Relaxed surfaces of Hg2CuGaS4 (I-42m)

Miller indices refer to the conventional cell with roughly a = 5.6 Å, c = 11.4 Å. A slab's termination, or an adsorbate's site, needn't be the most stable one. Unless it was free, the lattice is the bulk crystal's, which may come from another functional.

A (001) slab (3 Cu, 3 Ga, 6 Hg and 12 S atoms), relaxed in r2SCAN:
24
Lattice="5.5421 0 0 0 5.5421 0 0 0 31.3756" pbc="T T F"
Hg 0 2.771 8.257
S 3.864 1.214 8.617
S 1.678 4.328 8.617
Cu 0 0 9.818
Ga 2.771 2.771 9.968
S 1.344 1.403 11.171
S 4.198 4.139 11.171
Hg 2.771 0 12.768
Hg 0 2.771 12.867
S 4.145 1.367 14.462
S 1.397 4.175 14.462
Ga 0 0 15.688
Cu 2.771 2.771 15.688
S 1.397 1.367 16.913
S 4.145 4.175 16.913
Hg 0 2.771 18.509
Hg 2.771 0 18.608
S 4.198 1.403 20.205
S 1.344 4.139 20.205
Ga 2.771 2.771 21.407
Cu 0 0 21.558
S 1.678 1.214 22.759
S 3.864 4.328 22.759
Hg 0 2.771 23.119

A (001) slab (3 Cu, 3 Ga, 6 Hg and 12 S atoms), relaxed in r2SCAN with the first 12 atoms held:
24
Lattice="5.5421 0 0 0 5.5421 0 0 0 30.149" pbc="T T F"
S 4.16 1.382 11.589
S 1.382 4.16 11.589
Ga 0 0 12.815
Cu 2.771 2.771 12.815
S 1.382 1.382 14.042
S 4.16 4.16 14.042
Hg 2.771 0 15.688
Hg 0 2.771 15.688
S 4.153 1.389 17.334
S 1.389 4.153 17.334
Cu 0 0 18.56
Ga 2.771 2.771 18.56
Ga 2.771 2.771 6.486
Cu 0 0 8.048
S 1.495 1.495 8.264
S 4.047 4.047 8.264
Hg 2.771 0 9.937
Hg 0 2.771 9.937
S 1.405 1.405 19.777
S 4.137 4.137 19.777
Hg 2.771 0 21.453
Hg 0 2.771 21.453
S 4.808 0.735 22.928
S 0.735 4.808 22.928

A (101) slab (6 Cu, 6 Ga, 12 Hg and 24 S atoms), relaxed in r2SCAN:
48
Lattice="5.5421 0 0 0 12.7571 0 0 0 29.1154" pbc="T T F"
S 0.84 4.515 7.539
S 3.972 10.966 7.65
Cu 0.054 12.28 8.096
Hg 2.66 3.638 8.669
Hg 5.274 9.135 8.749
S 1.721 0.671 8.777
S 4.181 6.928 8.802
Ga 0.033 5.259 9.5
Ga 2.837 11.581 9.539
S 4.269 3.49 10.395
S 1.487 9.869 10.356
Hg 0.099 1.276 10.612
Hg 2.851 7.714 10.82
S 1.413 5.678 11.319
S 4.201 12.058 11.355
Cu 2.78 3.946 12.118
Cu 0.04 10.361 12.107
S 1.344 2.251 12.718
S 4.179 8.655 12.804
Hg 2.778 0.223 13.271
Hg 0.003 6.543 13.277
S 4.172 4.478 13.881
S 1.424 10.875 13.878
Ga 0.016 2.752 14.535
Ga 2.787 9.161 14.58
S 4.195 1.038 15.238
S 1.401 7.435 15.234
Hg 2.774 5.369 15.839
Hg 0.007 11.69 15.844
S 1.408 3.258 16.311
S 4.115 9.662 16.397
Cu 2.812 1.551 17.008
Cu 0.009 7.966 16.998
S 4.184 6.234 17.796
S 1.43 12.612 17.76
Hg 0.08 4.199 18.295
Hg 2.87 10.637 18.504
S 1.498 8.423 18.721
S 4.258 2.044 18.76
Ga 0.066 0.331 19.577
Ga 2.804 6.654 19.615
S 1.41 4.985 20.313
S 4.492 11.241 20.338
Hg 2.503 2.777 20.367
Hg 5.431 8.274 20.446
Cu 2.825 12.389 21.019
S 1.201 0.946 21.465
S 3.611 7.397 21.576

A (110) slab (3 Cu, 3 Ga, 6 Hg and 12 S atoms), relaxed in r2SCAN with the first 8 atoms held:
24
Lattice="6.9545 0 0 -2.5379 6.4749 0 0 0 23.9426" pbc="T T F"
Ga 0 0 10.989
S 0.088 2.305 10.989
Cu 2.208 3.237 10.989
S 2.302 5.552 10.989
Hg 3.477 0 12.948
Hg -1.269 3.237 12.948
S -1.525 5.784 12.943
S 3.222 2.546 12.954
S 0.137 2.312 6.872
S 2.314 5.503 6.872
Cu 6.659 0.202 7.568
Ga 1.96 3.407 7.561
Hg -1.182 3.18 8.858
Hg 1.024 6.415 8.858
S 3.301 2.492 9.11
S -1.458 5.738 9.096
S 0.102 2.274 14.924
Ga 2.224 3.227 14.937
S 2.336 5.55 14.924
Cu -2.432 6.403 15.038
Hg 3.115 0.015 16.381
Hg 5.539 3.569 16.381
S 3.245 2.531 16.812
S -1.636 5.86 17.112

A (102) slab (6 Cu, 6 Ga, 12 Hg and 24 S atoms), relaxed in r2SCAN:
48
Lattice="5.5421 0 0 0 15.9652 0 0 0 24.4086" pbc="T T F"
S 4.371 1.841 6.849
S 4.099 6.243 7.136
S 4.4 9.834 7.08
S 3.961 14.177 7.267
Hg 5.168 4.026 7.523
Hg 5.213 12.141 7.733
Cu 5.207 0.01 7.761
Ga 5.304 7.938 7.832
Hg 2.846 2.015 8.797
Cu 2.92 5.992 9.116
Hg 2.759 10.095 9.064
S 1.512 7.87 9.193
Ga 2.826 14.112 9.232
S 1.41 15.908 9.176
S 1.498 4.181 9.321
S 1.483 12.214 9.47
S 4.338 5.994 10.975
S 4.224 13.97 11.079
S 4.146 2.372 11.213
Ga 0.127 4.083 11.183
Hg 5.451 0.239 11.295
S 4.179 10.269 11.312
Cu 0.05 12.098 11.303
Hg 0.049 8.186 11.438
Hg 2.82 6.143 12.97
Cu 2.821 2.231 13.105
S 1.408 4.059 13.097
Hg 2.68 14.089 13.114
Ga 2.898 10.245 13.226
S 1.374 11.956 13.196
S 1.453 0.359 13.33
S 1.567 8.335 13.433
S 4.254 2.115 14.939
S 4.269 10.147 15.088
Ga 0.055 0.216 15.176
S 4.283 6.458 15.216
S 4.182 14.386 15.233
Hg 5.53 4.233 15.345
Cu 0.149 8.337 15.293
Hg 0.075 12.314 15.612
Ga 2.533 6.391 16.577
Cu 2.436 14.319 16.647
Hg 2.442 2.187 16.676
Hg 2.396 10.303 16.885
S 1.19 0.151 17.142
S 1.628 4.494 17.329
S 1.328 8.086 17.273
S 1.6 12.488 17.56
